Relaxed surfaces of AlIn2Sb3 (Imm2)

Miller indices refer to the conventional cell with roughly a = 4.5 Å, b = 13.6 Å, c = 6.4 Å. A slab's termination, or an adsorbate's site, needn't be the most stable one. Unless it was free, the lattice is the bulk crystal's, which may come from another functional.

A (010) slab (2 Al, 4 In and 6 Sb atoms), relaxed in r2SCAN+rVV10:
12
Lattice="4.5212 0 0 0 6.3956 0 0 0 25.5834" pbc="T T F"
Sb 2.261 4.617 6.932
In 0 6.034 7.762
Al 2.261 3.327 9.272
Sb 0 1.859 9.463
Sb 2.261 4.824 11.504
In 0 0.108 11.711
In 2.261 3.306 13.872
Sb 0 1.626 14.079
Sb 2.261 5.057 16.121
Al 0 0.129 16.312
In 2.261 2.837 17.821
Sb 0 1.419 18.652

A (100) slab (5 Al, 10 In and 15 Sb atoms), relaxed in r2SCAN+rVV10:
30
Lattice="6.3956 0 0 0 13.5543 0 0 0 23.3824" pbc="T T F"
Sb 1.622 2.139 6.845
Sb 1.622 11.416 6.845
Sb 1.827 6.777 6.996
Al 0.358 0 7.731
In 0.353 4.495 7.695
In 0.353 9.059 7.695
In 3.021 2.223 9.324
In 3.021 11.332 9.324
Sb 4.564 4.595 9.429
Al 3.019 6.777 9.391
Sb 4.564 8.959 9.429
Sb 4.776 0 9.477
Al 6.273 0 11.691
Sb 1.441 2.164 11.691
In 6.261 4.519 11.691
Sb 1.601 6.777 11.691
In 6.261 9.035 11.691
Sb 1.441 11.39 11.691
Sb 4.776 0 13.905
Sb 4.564 4.595 13.953
Al 3.019 6.777 13.992
Sb 4.564 8.959 13.953
In 3.021 2.223 14.058
In 3.021 11.332 14.058
Al 0.358 0 15.652
In 0.353 4.495 15.687
In 0.353 9.059 15.687
Sb 1.827 6.777 16.386
Sb 1.622 2.139 16.538
Sb 1.622 11.416 16.538

A (132) slab (5 Al, 10 In and 15 Sb atoms), relaxed in r2SCAN+rVV10 with the first 6 atoms held:
30
Lattice="7.8272 0 0 0.0013 11.0755 0 0 0 23.5672" pbc="T T F"
Sb 2.563 6.5 11.691
Al 0.002 0.002 11.779
In 2.586 3.691 11.771
In 5.241 7.382 11.797
Sb 5.322 10.192 11.777
Sb 7.773 2.692 11.876
Sb 5.029 10.285 6.865
Sb 7.785 2.93 6.954
Sb 2.34 6.546 7.122
In 7.485 0.251 7.74
In 4.84 7.647 7.778
Al 2.198 4.001 7.853
Sb 3.905 2.776 9.432
In 6.606 3.647 9.447
In 3.955 11.018 9.402
Sb 6.658 6.466 9.542
Al 1.336 7.375 9.463
Sb 1.29 10.066 9.64
Sb 1.288 10.18 13.935
Sb 4.036 2.782 14.033
Al 6.566 3.642 14.126
Sb 6.519 6.335 14.104
In 1.344 7.364 14.114
In 3.975 11.029 14.141
Al 4.865 7.586 15.736
In 7.391 0.273 15.795
In 2.24 4.019 15.784
Sb 7.562 2.978 16.525
Sb 2.544 6.679 16.604
Sb 5.029 10.08 16.611

A (011) slab (6 Al, 12 In and 18 Sb atoms), relaxed in r2SCAN+rVV10 with the first 16 atoms held:
36
Lattice="7.8272 0 0 -2.6115 8.657 0 0 0 30.157" pbc="T T F"
Sb 5.266 3.95 11.419
Sb 3.96 8.278 11.419
In 6.548 1.975 12.954
In 5.242 6.304 12.954
Sb 1.361 2.772 13.566
Sb 0.055 7.1 13.566
Al 2.611 0.788 14.888
Al 1.306 5.116 14.888
Sb 5.12 1.544 15.349
Sb 3.814 5.873 15.349
In 5.201 3.93 16.832
In 3.895 8.259 16.832
Sb 1.357 0.409 17.203
Sb 0.051 4.738 17.203
In 1.334 2.764 18.738
In 0.028 7.092 18.738
Sb 6.836 2.035 7.509
Sb 5.526 6.415 7.523
In 4.103 2.106 7.841
In 3.297 4.833 7.831
Al 6.498 4.31 8.986
Al 5.085 8.626 8.998
Sb 2.411 0.7 9.598
Sb 1.147 5.106 9.627
In 2.563 3.121 11.05
In 1.298 7.502 11.046
Sb 3.976 3.596 19.306
Sb 2.671 7.86 19.498
Al 4.971 1.601 20.762
Al 3.87 5.783 20.849
Sb -0.281 2.297 21.074
Sb -1.365 6.665 21.236
In 1.683 0.642 22.113
In 0.499 4.75 22.11
Sb 3.848 1.984 23.214
Sb 3.032 4.783 23.243
